Relaxed structures from a DFT study of the fcc Cu(111) / hcp Ru(0001) junction

They can include metastable forms and reference structures, such as a clean host or a free molecule. Learned potentials proposed many of the starting structures, and made any amorphous part.

The stack (Cu80Ru65), relaxed in r2SCAN under constraints:
145
Lattice="9.9318 0 0 -4.9659 8.6012 0 0 0 33" pbc="T T F"
Cu 0 1.434 6.5
Cu 2.483 1.434 6.5
Cu 4.966 1.434 6.5
Cu 7.449 1.434 6.5
Cu -1.241 3.584 6.5
Cu 1.241 3.584 6.5
Cu 3.724 3.584 6.5
Cu 6.207 3.584 6.5
Cu -2.483 5.734 6.5
Cu 0 5.734 6.5
Cu 2.483 5.734 6.5
Cu 4.966 5.734 6.5
Cu -3.724 7.884 6.5
Cu -1.241 7.884 6.5
Cu 1.241 7.884 6.5
Cu 3.724 7.884 6.5
Cu 1.241 0.717 8.591
Cu 3.724 0.717 8.591
Cu 6.207 0.717 8.591
Cu 8.69 0.717 8.591
Cu 0 2.867 8.591
Cu 2.483 2.867 8.591
Cu 4.966 2.867 8.591
Cu 7.449 2.867 8.591
Cu -1.241 5.017 8.591
Cu 1.241 5.017 8.591
Cu 3.724 5.017 8.591
Cu 6.207 5.017 8.591
Cu -2.483 7.168 8.591
Cu 0 7.168 8.591
Cu 2.483 7.168 8.591
Cu 4.966 7.168 8.591
Cu 7.445 0.002 10.646
Cu 0.015 0 10.662
Cu 2.493 0 10.686
Cu 4.958 0.003 10.661
Cu 1.242 2.141 10.683
Cu 8.685 2.145 10.68
Cu 3.716 2.156 10.681
Cu 6.193 2.16 10.673
Cu -0.007 4.282 10.683
Cu 2.477 4.288 10.669
Cu 4.961 4.306 10.69
Cu 7.444 4.297 10.699
Cu -1.239 6.442 10.687
Cu 1.237 6.436 10.65
Cu 3.731 6.449 10.654
Cu -3.713 6.452 10.686
Cu 7.397 1.437 12.735
Cu 2.502 5.716 12.708
Cu 1.228 7.86 12.688
Cu 3.74 7.907 12.691
Cu -0.01 1.43 12.774
Cu 2.483 1.43 12.803
Cu 4.93 1.436 12.76
Cu 1.241 3.55 12.788
Cu -1.266 3.555 12.808
Cu 3.717 3.594 12.796
Cu 6.181 3.599 12.807
Cu -2.464 5.723 12.812
Cu 0.014 5.676 12.761
Cu 4.992 5.767 12.771
Cu -3.691 7.9 12.783
Cu -1.224 7.861 12.785
Cu 2.527 7.185 14.682
Cu 6.079 0.598 14.784
Cu 8.544 0.794 14.793
Cu 1.404 4.971 14.844
Cu 0.063 6.999 14.826
Cu 4.965 7.334 14.84
Cu 3.672 0.617 14.903
Cu 1.184 0.802 14.912
Cu 4.929 2.828 14.906
Cu -0.024 2.885 14.907
Cu 2.54 2.859 14.929
Cu 7.323 2.851 14.923
Cu -1.21 4.948 14.94
Cu 3.846 5.111 14.853
Cu 6.231 5.077 14.947
Cu -2.464 7.147 14.916
Ru 9.299 0.468 17.131
Ru 6.626 1.174 17.13
Ru 3.891 1.816 17.139
Ru 1.231 2.459 17.14
Ru -1.416 3.139 17.147
Ru 5.815 3.772 17.148
Ru 3.099 4.407 17.134
Ru 0.415 5.141 17.135
Ru 5.028 6.365 17.137
Ru 2.348 7.083 17.133
Ru -0.347 7.817 17.133
Ru -2.982 8.421 17.138
Ru -2.236 5.782 17.154
Ru 7.723 0.034 19.16
Ru 5.058 0.715 19.179
Ru 2.37 1.36 19.195
Ru -0.306 2.014 19.191
Ru 6.959 2.69 19.198
Ru 4.276 3.354 19.195
Ru 1.586 4.015 19.189
Ru -1.076 4.674 19.204
Ru 6.186 5.328 19.205
Ru 3.501 5.99 19.172
Ru 0.831 6.666 19.171
Ru -1.831 7.319 19.197
Ru -4.506 7.959 19.186
Ru 9.244 0.473 21.302
Ru 6.578 1.14 21.304
Ru 3.899 1.805 21.302
Ru 1.221 2.466 21.302
Ru -1.449 3.125 21.31
Ru 5.806 3.786 21.311
Ru 3.125 4.453 21.302
Ru 0.455 5.12 21.307
Ru -2.217 5.776 21.314
Ru 5.034 6.431 21.307
Ru 2.365 7.098 21.303
Ru -0.302 7.766 21.303
Ru -2.982 8.419 21.304
Ru 7.714 0.039 23.422
Ru 5.04 0.701 23.422
Ru 2.366 1.362 23.422
Ru -0.308 2.024 23.422
Ru 6.95 2.686 23.422
Ru 4.276 3.347 23.422
Ru 1.602 4.009 23.422
Ru -1.072 4.671 23.422
Ru 6.186 5.332 23.422
Ru 3.512 5.994 23.422
Ru 0.838 6.655 23.422
Ru -1.836 7.317 23.422
Ru -4.51 7.979 23.422
Ru 9.242 0.48 25.532
Ru 6.568 1.142 25.532
Ru 3.894 1.803 25.532
Ru 1.22 2.465 25.532
Ru -1.454 3.127 25.532
Ru 5.804 3.788 25.532
Ru 3.13 4.45 25.532
Ru 0.456 5.112 25.532
Ru -2.218 5.773 25.532
Ru 5.04 6.435 25.532
Ru 2.366 7.097 25.532
Ru -0.308 7.758 25.532
Ru -2.982 8.42 25.532

The stack (Cu80Ru65), relaxed in r2SCAN under constraints:
145
Lattice="9.9318 0 0 -4.9659 8.6012 0 0 0 33" pbc="T T F"
Cu 0 1.434 6.5
Cu 2.483 1.434 6.5
Cu 4.966 1.434 6.5
Cu 7.449 1.434 6.5
Cu -1.241 3.584 6.5
Cu 1.241 3.584 6.5
Cu 3.724 3.584 6.5
Cu 6.207 3.584 6.5
Cu -2.483 5.734 6.5
Cu 0 5.734 6.5
Cu 2.483 5.734 6.5
Cu 4.966 5.734 6.5
Cu -3.724 7.884 6.5
Cu -1.241 7.884 6.5
Cu 1.241 7.884 6.5
Cu 3.724 7.884 6.5
Cu 1.241 0.717 8.591
Cu 3.724 0.717 8.591
Cu 6.207 0.717 8.591
Cu 8.69 0.717 8.591
Cu 0 2.867 8.591
Cu 2.483 2.867 8.591
Cu 4.966 2.867 8.591
Cu 7.449 2.867 8.591
Cu -1.241 5.017 8.591
Cu 1.241 5.017 8.591
Cu 3.724 5.017 8.591
Cu 6.207 5.017 8.591
Cu -2.483 7.168 8.591
Cu 0 7.168 8.591
Cu 2.483 7.168 8.591
Cu 4.966 7.168 8.591
Cu 2.48 4.29 10.649
Cu 1.233 6.452 10.648
Cu 3.73 6.452 10.649
Cu 4.952 0.011 10.673
Cu 7.438 0.005 10.67
Cu 1.234 2.131 10.675
Cu 8.683 2.14 10.696
Cu 3.718 2.15 10.681
Cu 6.201 2.156 10.696
Cu -2.477 4.299 10.695
Cu -0.004 4.286 10.671
Cu 4.974 4.303 10.671
Cu -3.708 6.453 10.673
Cu -1.239 6.451 10.68
Cu -2.483 8.6 10.683
Cu 4.965 8.594 10.68
Cu 1.252 3.53 12.73
Cu 3.744 3.601 12.742
Cu 0.006 5.697 12.739
Cu 2.481 5.728 12.676
Cu 4.998 5.766 12.729
Cu 1.191 7.89 12.725
Cu 3.692 7.888 12.738
Cu -0.016 1.397 12.805
Cu 2.482 1.42 12.791
Cu 7.411 1.433 12.802
Cu 4.942 1.455 12.804
Cu -1.232 3.547 12.803
Cu 6.225 3.606 12.803
Cu -2.451 5.733 12.804
Cu -3.72 7.886 12.789
Cu -1.252 7.881 12.789
Cu 1.33 4.906 14.741
Cu 3.773 5.149 14.743
Cu 2.343 7.14 14.736
Cu 2.643 2.88 14.847
Cu -0.072 7.011 14.841
Cu 4.869 7.305 14.843
Cu 1.265 0.747 14.923
Cu 3.73 0.671 14.922
Cu 6.101 0.669 14.9
Cu 8.558 0.723 14.904
Cu 0.077 2.798 14.903
Cu 5.029 2.964 14.906
Cu -1.19 4.901 14.906
Cu 6.22 5.119 14.903
Cu -2.528 7.173 14.92
Cu 7.441 2.863 14.961
Ru -0.17 0.654 17.138
Ru 7.087 1.321 17.149
Ru 4.361 1.942 17.139
Ru 1.668 2.629 17.134
Ru -0.994 3.324 17.15
Ru 3.592 4.552 17.129
Ru 0.888 5.332 17.128
Ru -1.758 5.974 17.139
Ru 5.544 6.577 17.134
Ru 2.914 7.285 17.129
Ru 0.185 7.964 17.134
Ru -2.5 8.591 17.143
Ru 6.275 3.925 17.15
Ru 8.204 0.208 19.189
Ru 5.53 0.881 19.197
Ru 2.838 1.54 19.191
Ru 0.163 2.198 19.198
Ru 7.432 2.858 19.21
Ru 4.751 3.514 19.19
Ru 2.068 4.188 19.165
Ru -0.591 4.851 19.19
Ru 6.672 5.493 19.198
Ru 3.996 6.148 19.165
Ru 1.334 6.838 19.164
Ru -1.344 7.494 19.191
Ru -4.028 8.138 19.191
Ru -0.206 0.649 21.305
Ru 7.055 1.31 21.312
Ru 4.374 1.975 21.305
Ru 1.699 2.643 21.302
Ru -0.971 3.304 21.312
Ru 6.282 3.958 21.312
Ru 3.605 4.62 21.303
Ru 0.94 5.291 21.303
Ru -1.734 5.948 21.306
Ru 5.519 6.6 21.303
Ru 2.854 7.263 21.303
Ru 0.182 7.931 21.302
Ru -2.499 8.592 21.301
Ru 8.195 0.211 23.422
Ru 5.521 0.872 23.422
Ru 2.847 1.534 23.422
Ru 0.173 2.195 23.422
Ru 7.431 2.857 23.422
Ru 4.757 3.519 23.422
Ru 2.083 4.18 23.422
Ru -0.591 4.842 23.422
Ru 6.667 5.504 23.422
Ru 3.993 6.165 23.422
Ru 1.319 6.827 23.422
Ru -1.355 7.489 23.422
Ru -4.029 8.15 23.422
Ru -0.209 0.652 25.532
Ru 7.049 1.313 25.532
Ru 4.375 1.975 25.532
Ru 1.701 2.637 25.532
Ru -0.973 3.298 25.532
Ru 6.285 3.96 25.532
Ru 3.611 4.621 25.532
Ru 0.937 5.283 25.532
Ru -1.737 5.945 25.532
Ru 5.521 6.606 25.532
Ru 2.847 7.268 25.532
Ru 0.173 7.93 25.532
Ru -2.501 8.591 25.532

The stack (Cu80Ru65), relaxed in r2SCAN under constraints:
145
Lattice="9.9318 0 0 -4.9659 8.6012 0 0 0 33" pbc="T T F"
Cu 0 1.434 6.5
Cu 2.483 1.434 6.5
Cu 4.966 1.434 6.5
Cu 7.449 1.434 6.5
Cu -1.241 3.584 6.5
Cu 1.241 3.584 6.5
Cu 3.724 3.584 6.5
Cu 6.207 3.584 6.5
Cu -2.483 5.734 6.5
Cu 0 5.734 6.5
Cu 2.483 5.734 6.5
Cu 4.966 5.734 6.5
Cu -3.724 7.884 6.5
Cu -1.241 7.884 6.5
Cu 1.241 7.884 6.5
Cu 3.724 7.884 6.5
Cu 1.241 0.717 8.591
Cu 3.724 0.717 8.591
Cu 6.207 0.717 8.591
Cu 8.69 0.717 8.591
Cu 0 2.867 8.591
Cu 2.483 2.867 8.591
Cu 4.966 2.867 8.591
Cu 7.449 2.867 8.591
Cu -1.241 5.017 8.591
Cu 1.241 5.017 8.591
Cu 3.724 5.017 8.591
Cu 6.207 5.017 8.591
Cu -2.483 7.168 8.591
Cu 0 7.168 8.591
Cu 2.483 7.168 8.591
Cu 4.966 7.168 8.591
Cu 7.444 4.302 10.641
Cu 2.479 0.002 10.696
Cu -1.23 2.147 10.653
Cu 3.724 2.143 10.69
Cu 6.209 2.134 10.657
Cu 1.25 2.155 10.685
Cu 0.009 4.313 10.659
Cu 2.482 4.303 10.686
Cu 4.954 4.294 10.661
Cu 3.719 6.448 10.682
Cu -1.247 6.461 10.664
Cu 1.245 6.459 10.68
Cu 6.193 6.454 10.67
Cu -4.963 8.598 10.684
Cu 0 8.597 10.689
Cu 2.49 8.592 10.677
Cu 7.499 1.424 12.735
Cu -1.23 3.601 12.686
Cu 6.191 3.551 12.693
Cu -2.504 5.74 12.714
Cu 0.034 1.424 12.764
Cu 2.481 1.43 12.825
Cu 4.973 1.429 12.79
Cu 1.224 3.6 12.786
Cu 3.691 3.56 12.786
Cu 2.463 5.74 12.798
Cu 4.941 5.692 12.768
Cu -0.015 5.786 12.751
Cu -3.717 7.865 12.808
Cu -1.244 7.908 12.8
Cu 1.264 7.909 12.801
Cu 3.754 7.861 12.795
Cu 7.403 4.264 14.69
Cu 6.35 2.05 14.814
Cu -1.113 2.264 14.784
Cu 4.971 4.127 14.839
Cu -0.058 4.462 14.814
Cu 0.041 0.04 14.911
Cu 7.58 0.004 14.902
Cu 3.782 2.063 14.947
Cu 1.294 2.254 14.933
Cu 2.468 4.324 14.913
Cu 3.702 6.389 14.926
Cu 6.084 6.351 14.869
Cu -1.413 6.477 14.857
Cu 1.209 6.515 14.915
Cu 0.015 8.566 14.923
Cu 2.429 0.002 14.965
Ru 8.292 1.692 17.132
Ru 5.598 2.46 17.136
Ru 2.959 3.084 17.149
Ru 0.313 3.678 17.136
Ru -2.344 4.41 17.136
Ru 4.875 5.104 17.135
Ru 2.226 5.721 17.144
Ru -0.395 6.381 17.136
Ru -3.079 7.058 17.143
Ru 4.115 7.69 17.141
Ru 1.445 8.36 17.142
Ru 3.751 0.439 17.158
Ru 1.064 1.048 17.154
Ru 9.465 0.648 19.194
Ru 6.781 1.316 19.183
Ru 4.124 1.975 19.205
Ru 1.454 2.621 19.203
Ru -1.226 3.282 19.164
Ru 6.043 3.968 19.169
Ru 3.371 4.618 19.198
Ru 0.693 5.257 19.188
Ru -1.972 5.937 19.179
Ru 5.286 6.614 19.194
Ru 2.594 7.264 19.199
Ru -0.078 7.92 19.202
Ru -2.745 8.588 19.211
Ru 3.748 0.428 21.317
Ru 1.068 1.086 21.315
Ru 8.322 1.751 21.305
Ru 5.656 2.421 21.309
Ru 2.981 3.075 21.313
Ru 0.302 3.727 21.308
Ru -2.363 4.395 21.306
Ru 4.898 5.062 21.305
Ru 2.217 5.718 21.306
Ru -0.453 6.374 21.307
Ru -3.123 7.039 21.312
Ru 4.128 7.705 21.307
Ru 1.452 8.37 21.307
Ru 9.474 0.647 23.426
Ru 6.8 1.308 23.426
Ru 4.126 1.97 23.426
Ru 1.452 2.632 23.426
Ru -1.222 3.293 23.426
Ru 6.036 3.955 23.426
Ru 3.362 4.616 23.426
Ru 0.688 5.278 23.426
Ru -1.986 5.94 23.426
Ru 5.272 6.601 23.426
Ru 2.598 7.263 23.426
Ru -0.076 7.925 23.426
Ru -2.75 8.586 23.426
Ru 3.744 0.426 25.535
Ru 1.07 1.088 25.535
Ru 8.328 1.749 25.535
Ru 5.654 2.411 25.535
Ru 2.98 3.073 25.535
Ru 0.306 3.734 25.535
Ru -2.368 4.396 25.535
Ru 4.89 5.058 25.535
Ru 2.216 5.719 25.535
Ru -0.458 6.381 25.535
Ru -3.132 7.042 25.535
Ru 4.126 7.704 25.535
Ru 1.452 8.366 25.535

The stack (Cu79Ru65), relaxed in r2SCAN under constraints:
144
Lattice="9.9318 0 0 -4.9659 8.6012 0 0 0 33" pbc="T T F"
Cu 0 1.434 6.5
Cu 2.483 1.434 6.5
Cu 4.966 1.434 6.5
Cu 7.449 1.434 6.5
Cu -1.241 3.584 6.5
Cu 1.241 3.584 6.5
Cu 3.724 3.584 6.5
Cu 6.207 3.584 6.5
Cu -2.483 5.734 6.5
Cu 0 5.734 6.5
Cu 2.483 5.734 6.5
Cu 4.966 5.734 6.5
Cu -3.724 7.884 6.5
Cu -1.241 7.884 6.5
Cu 1.241 7.884 6.5
Cu 3.724 7.884 6.5
Cu 1.241 0.717 8.591
Cu 3.724 0.717 8.591
Cu 6.207 0.717 8.591
Cu 8.69 0.717 8.591
Cu 0 2.867 8.591
Cu 2.483 2.867 8.591
Cu 4.966 2.867 8.591
Cu 7.449 2.867 8.591
Cu -1.241 5.017 8.591
Cu 1.241 5.017 8.591
Cu 3.724 5.017 8.591
Cu 6.207 5.017 8.591
Cu -2.483 7.168 8.591
Cu 0 7.168 8.591
Cu 2.483 7.168 8.591
Cu 4.966 7.168 8.591
Cu 7.449 0.005 10.678
Cu 1.249 2.146 10.678
Cu 3.725 2.144 10.663
Cu 6.213 2.15 10.663
Cu -1.224 2.151 10.672
Cu -2.476 4.295 10.671
Cu 0.012 4.3 10.683
Cu 2.482 4.306 10.67
Cu 4.962 4.301 10.664
Cu -1.247 6.438 10.683
Cu 6.201 6.444 10.679
Cu 1.235 6.458 10.683
Cu 3.713 6.461 10.673
Cu -4.966 8.6 10.688
Cu -2.488 8.584 10.672
Cu -0.005 8.594 10.671
Cu 2.509 1.381 12.745
Cu 4.985 1.445 12.736
Cu 7.48 1.475 12.746
Cu 3.73 3.557 12.738
Cu 6.185 3.586 12.739
Cu 4.913 5.733 12.746
Cu 0.031 1.426 12.787
Cu -1.212 3.597 12.769
Cu 1.273 3.562 12.783
Cu -2.511 5.711 12.784
Cu 0.002 5.73 12.788
Cu 2.454 5.745 12.77
Cu -1.239 7.846 12.77
Cu -3.739 7.855 12.787
Cu 1.243 7.915 12.784
Cu 3.713 7.906 12.786
Cu 3.911 0.666 14.795
Cu 6.302 0.918 14.811
Cu 2.604 2.682 14.81
Cu 7.398 3.054 14.799
Cu 3.593 4.876 14.798
Cu 5.992 5.002 14.811
Cu 1.304 0.642 14.901
Cu 8.72 0.803 14.901
Cu 0.022 2.859 14.88
Cu 1.203 4.932 14.884
Cu -1.286 5.093 14.884
Cu -2.494 7.148 14.881
Cu 4.876 7.148 14.902
Cu 0.095 7.172 14.884
Cu 2.478 7.189 14.881
Ru 4.974 2.861 16.954
Ru 5.696 0.156 17.075
Ru 3.015 0.907 17.079
Ru 0.362 1.545 17.106
Ru 7.647 2.143 17.079
Ru 2.272 3.59 17.075
Ru -0.364 4.19 17.096
Ru 6.956 4.839 17.075
Ru 4.261 5.536 17.08
Ru 1.527 6.176 17.096
Ru -1.139 6.821 17.096
Ru -3.794 7.515 17.106
Ru 3.456 8.128 17.107
Ru 6.098 1.764 19.083
Ru 3.462 2.44 19.083
Ru 0.782 3.083 19.144
Ru -1.899 3.724 19.131
Ru 5.364 4.385 19.083
Ru 2.699 5.081 19.131
Ru 0.008 5.73 19.15
Ru -2.671 6.384 19.144
Ru 1.915 7.723 19.144
Ru -0.775 8.385 19.131
Ru 1.531 0.443 19.155
Ru 8.793 1.091 19.155
Ru 4.6 7.056 19.155
Ru 5.732 0.225 21.242
Ru 3.065 0.895 21.246
Ru 7.635 2.194 21.246
Ru 4.975 2.863 21.237
Ru 2.311 3.527 21.242
Ru -0.373 4.184 21.246
Ru 6.881 4.839 21.242
Ru 4.224 5.502 21.246
Ru 1.539 6.173 21.246
Ru -1.139 6.835 21.246
Ru 0.389 1.544 21.258
Ru -3.807 7.495 21.258
Ru 3.445 8.153 21.258
Ru 1.535 0.437 23.362
Ru 8.793 1.098 23.362
Ru 6.119 1.76 23.362
Ru 3.445 2.421 23.362
Ru 0.771 3.083 23.362
Ru -1.903 3.745 23.362
Ru 5.355 4.406 23.362
Ru 2.681 5.068 23.362
Ru 0.007 5.73 23.362
Ru -2.667 6.391 23.362
Ru 4.591 7.053 23.362
Ru 1.917 7.715 23.362
Ru -0.757 8.376 23.362
Ru 5.737 0.216 25.472
Ru 3.063 0.878 25.472
Ru 0.389 1.539 25.472
Ru 7.647 2.201 25.472
Ru 4.973 2.863 25.472
Ru 2.299 3.524 25.472
Ru -0.375 4.186 25.472
Ru 6.883 4.847 25.472
Ru 4.209 5.509 25.472
Ru 1.535 6.171 25.472
Ru -1.139 6.832 25.472
Ru -3.813 7.494 25.472
Ru 3.445 8.156 25.472

The stack (Cu78Ru65), relaxed in r2SCAN under constraints:
143
Lattice="9.9318 0 0 -4.9659 8.6012 0 0 0 33" pbc="T T F"
Cu 0 1.434 6.5
Cu 2.483 1.434 6.5
Cu 4.966 1.434 6.5
Cu 7.449 1.434 6.5
Cu -1.241 3.584 6.5
Cu 1.241 3.584 6.5
Cu 3.724 3.584 6.5
Cu 6.207 3.584 6.5
Cu -2.483 5.734 6.5
Cu 0 5.734 6.5
Cu 2.483 5.734 6.5
Cu 4.966 5.734 6.5
Cu -3.724 7.884 6.5
Cu -1.241 7.884 6.5
Cu 1.241 7.884 6.5
Cu 3.724 7.884 6.5
Cu 1.241 0.717 8.591
Cu 3.724 0.717 8.591
Cu 6.207 0.717 8.591
Cu 8.69 0.717 8.591
Cu 0 2.867 8.591
Cu 2.483 2.867 8.591
Cu 4.966 2.867 8.591
Cu 7.449 2.867 8.591
Cu -1.241 5.017 8.591
Cu 1.241 5.017 8.591
Cu 3.724 5.017 8.591
Cu 6.207 5.017 8.591
Cu -2.483 7.168 8.591
Cu 0 7.168 8.591
Cu 2.483 7.168 8.591
Cu 4.966 7.168 8.591
Cu 2.481 0.002 10.668
Cu 6.212 2.145 10.669
Cu 8.695 2.139 10.682
Cu 1.245 2.156 10.682
Cu 3.724 2.156 10.672
Cu -0.01 4.296 10.681
Cu 2.479 4.306 10.679
Cu 4.961 4.3 10.677
Cu 7.442 4.29 10.68
Cu -1.25 6.443 10.671
Cu 1.237 6.443 10.668
Cu 6.206 6.443 10.676
Cu 3.728 6.45 10.676
Cu -4.957 8.597 10.679
Cu 0 8.598 10.654
Cu 2.49 8.593 10.671
Cu 4.97 1.408 12.736
Cu -1.228 7.89 12.735
Cu 1.223 7.883 12.735
Cu 0.041 1.423 12.781
Cu 2.511 1.43 12.773
Cu 7.438 1.401 12.774
Cu -1.266 3.544 12.78
Cu 1.224 3.615 12.78
Cu 3.701 3.589 12.776
Cu 6.168 3.558 12.77
Cu -2.483 5.702 12.774
Cu -0.017 5.749 12.772
Cu 4.966 5.728 12.773
Cu 2.486 5.771 12.769
Cu -3.688 7.854 12.769
Cu 3.746 7.892 12.775
Cu 1.394 0.597 14.839
Cu 8.702 0.813 14.828
Cu 4.776 2.625 14.827
Cu 2.39 2.821 14.827
Cu 7.274 2.786 14.839
Cu -1.161 4.952 14.826
Cu 1.261 5.206 14.839
Cu -2.187 7.114 14.825
Cu 2.375 7.446 14.826
Cu 0 8.593 14.839
Cu 0.001 2.863 14.865
Cu 6.185 4.961 14.873
Cu 3.69 5.054 14.873
Cu 5.018 7.168 14.873
Ru 6.538 0.465 16.919
Ru 3.774 1.116 16.918
Ru -0.375 6.996 16.918
Ru 1.135 1.794 17.036
Ru 8.444 2.41 17.036
Ru 5.789 3.117 17.038
Ru 3.086 3.739 17.046
Ru 0.357 4.374 17.036
Ru -2.303 5.09 17.045
Ru 2.299 6.32 17.038
Ru -3.113 7.742 17.038
Ru 4.188 8.349 17.045
Ru 4.967 5.727 17.065
Ru 4.212 2.618 19.047
Ru -1.892 6.627 19.046
Ru 2.653 7.936 19.047
Ru 0.002 8.594 18.97
Ru 2.308 0.662 19.058
Ru -0.377 1.307 19.09
Ru 6.878 1.962 19.059
Ru 1.536 3.308 19.09
Ru -1.153 3.964 19.09
Ru 6.113 4.627 19.105
Ru 3.444 5.286 19.106
Ru 0.753 5.956 19.058
Ru 5.349 7.269 19.106
Ru 6.483 0.428 21.176
Ru 3.836 1.087 21.176
Ru 1.155 1.757 21.185
Ru 8.403 2.415 21.185
Ru 5.735 3.072 21.189
Ru 3.068 3.734 21.19
Ru 0.382 4.41 21.185
Ru -2.286 5.078 21.19
Ru 4.969 5.727 21.204
Ru 2.286 6.391 21.189
Ru -0.377 7.066 21.176
Ru -3.046 7.719 21.19
Ru 4.193 8.37 21.191
Ru 2.293 0.653 23.302
Ru -0.381 1.315 23.302
Ru 6.877 1.977 23.302
Ru 4.203 2.638 23.302
Ru 1.529 3.3 23.302
Ru -1.145 3.962 23.302
Ru 6.113 4.623 23.302
Ru 3.439 5.285 23.302
Ru 0.765 5.947 23.302
Ru -1.908 6.608 23.302
Ru 5.349 7.27 23.302
Ru 2.675 7.931 23.302
Ru 0.001 8.593 23.302
Ru 6.495 0.433 25.412
Ru 3.821 1.095 25.412
Ru 1.147 1.756 25.412
Ru 8.405 2.418 25.412
Ru 5.731 3.079 25.412
Ru 3.057 3.741 25.412
Ru 0.383 4.403 25.412
Ru -2.29 5.064 25.412
Ru 4.967 5.726 25.412
Ru 2.293 6.388 25.412
Ru -0.381 7.049 25.412
Ru -3.054 7.711 25.412
Ru 4.203 8.373 25.412

The stack (Cu77Ru65), relaxed in r2SCAN under constraints:
142
Lattice="9.9318 0 0 -4.9659 8.6012 0 0 0 33" pbc="T T F"
Cu 0 1.434 6.5
Cu 2.483 1.434 6.5
Cu 4.966 1.434 6.5
Cu 7.449 1.434 6.5
Cu -1.241 3.584 6.5
Cu 1.241 3.584 6.5
Cu 3.724 3.584 6.5
Cu 6.207 3.584 6.5
Cu -2.483 5.734 6.5
Cu 0 5.734 6.5
Cu 2.483 5.734 6.5
Cu 4.966 5.734 6.5
Cu -3.724 7.884 6.5
Cu -1.241 7.884 6.5
Cu 1.241 7.884 6.5
Cu 3.724 7.884 6.5
Cu 1.241 0.717 8.591
Cu 3.724 0.717 8.591
Cu 6.207 0.717 8.591
Cu 8.69 0.717 8.591
Cu 0 2.867 8.591
Cu 2.483 2.867 8.591
Cu 4.966 2.867 8.591
Cu 7.449 2.867 8.591
Cu -1.241 5.017 8.591
Cu 1.241 5.017 8.591
Cu 3.724 5.017 8.591
Cu 6.207 5.017 8.591
Cu -2.483 7.168 8.591
Cu 0 7.168 8.591
Cu 2.483 7.168 8.591
Cu 4.966 7.168 8.591
Cu -2.466 4.293 10.643
Cu 6.198 6.434 10.618
Cu -1.22 6.474 10.631
Cu 2.451 0.004 10.657
Cu 4.965 0.004 10.684
Cu 9.9 0.002 10.66
Cu 3.708 2.128 10.695
Cu 6.212 2.133 10.689
Cu 1.221 2.158 10.694
Cu 8.683 2.159 10.692
Cu 0.018 4.321 10.683
Cu 2.493 4.286 10.697
Cu 4.974 4.257 10.665
Cu 3.732 6.431 10.679
Cu 1.267 6.461 10.686
Cu 2.481 8.599 10.701
Cu -2.431 5.78 12.621
Cu 5.024 5.603 12.719
Cu -3.834 7.806 12.681
Cu -1.341 7.967 12.735
Cu -0.051 1.396 12.784
Cu 2.371 1.417 12.804
Cu 7.48 1.413 12.822
Cu 4.966 1.456 12.798
Cu 3.753 3.516 12.808
Cu 1.249 3.611 12.832
Cu 6.342 3.566 12.759
Cu -1.16 3.651 12.774
Cu 2.512 5.687 12.797
Cu 0.014 5.845 12.759
Cu 3.677 7.784 12.797
Cu 1.196 7.927 12.814
Cu 8.852 0.386 14.881
Cu 6.177 0.873 14.884
Cu 3.583 1.592 14.882
Cu 0.9 2.227 14.88
Cu 7.941 2.855 14.878
Cu 5.268 3.571 14.882
Cu 2.684 4.258 14.883
Cu 0.034 4.734 14.875
Cu -2.753 5.442 14.901
Cu 4.626 6.44 14.879
Cu 2.035 6.897 14.881
Cu -0.527 7.385 14.875
Cu -3.191 8.285 14.882
Ru 3.163 0.031 16.983
Ru 0.462 0.692 16.98
Ru 7.699 1.362 17.004
Ru 5.044 2.02 16.994
Ru 2.374 2.684 16.983
Ru -0.329 3.321 16.981
Ru 6.926 3.992 16.994
Ru 4.265 4.7 16.974
Ru 1.583 5.339 16.978
Ru -1.09 5.972 16.969
Ru -3.747 6.671 16.974
Ru 3.505 7.339 16.998
Ru 0.843 7.973 17
Ru 8.862 0.264 19.046
Ru 3.511 1.581 19.036
Ru 0.836 2.242 19.028
Ru 8.088 2.906 19.046
Ru 5.407 3.575 19.038
Ru 2.742 4.235 19.024
Ru 0.063 4.885 19.025
Ru -2.609 5.554 19.034
Ru 4.658 6.222 19.035
Ru 1.979 6.873 19.044
Ru -0.694 7.525 19.038
Ru -3.359 8.2 19.033
Ru 6.18 0.92 19.052
Ru 3.128 0.038 21.158
Ru 0.457 0.702 21.158
Ru 7.71 1.363 21.161
Ru 5.034 2.027 21.159
Ru 2.362 2.688 21.156
Ru -0.31 3.348 21.157
Ru 6.942 4.011 21.158
Ru 4.268 4.674 21.158
Ru 1.595 5.329 21.157
Ru -1.077 5.99 21.157
Ru -3.749 6.658 21.157
Ru 3.509 7.318 21.159
Ru 0.833 7.976 21.16
Ru 8.854 0.259 23.272
Ru 6.18 0.921 23.272
Ru 3.506 1.583 23.272
Ru 0.832 2.244 23.272
Ru 8.09 2.906 23.272
Ru 5.416 3.568 23.272
Ru 2.742 4.229 23.272
Ru 0.068 4.891 23.272
Ru -2.606 5.553 23.272
Ru 4.652 6.214 23.272
Ru 1.978 6.876 23.272
Ru -0.696 7.537 23.272
Ru -3.37 8.199 23.272
Ru 3.124 0.039 25.381
Ru 0.45 0.701 25.381
Ru 7.708 1.362 25.381
Ru 5.034 2.024 25.381
Ru 2.36 2.685 25.381
Ru -0.314 3.347 25.381
Ru 6.944 4.009 25.381
Ru 4.27 4.67 25.381
Ru 1.596 5.332 25.381
Ru -1.078 5.994 25.381
Ru -3.752 6.655 25.381
Ru 3.506 7.317 25.381
Ru 0.832 7.979 25.381
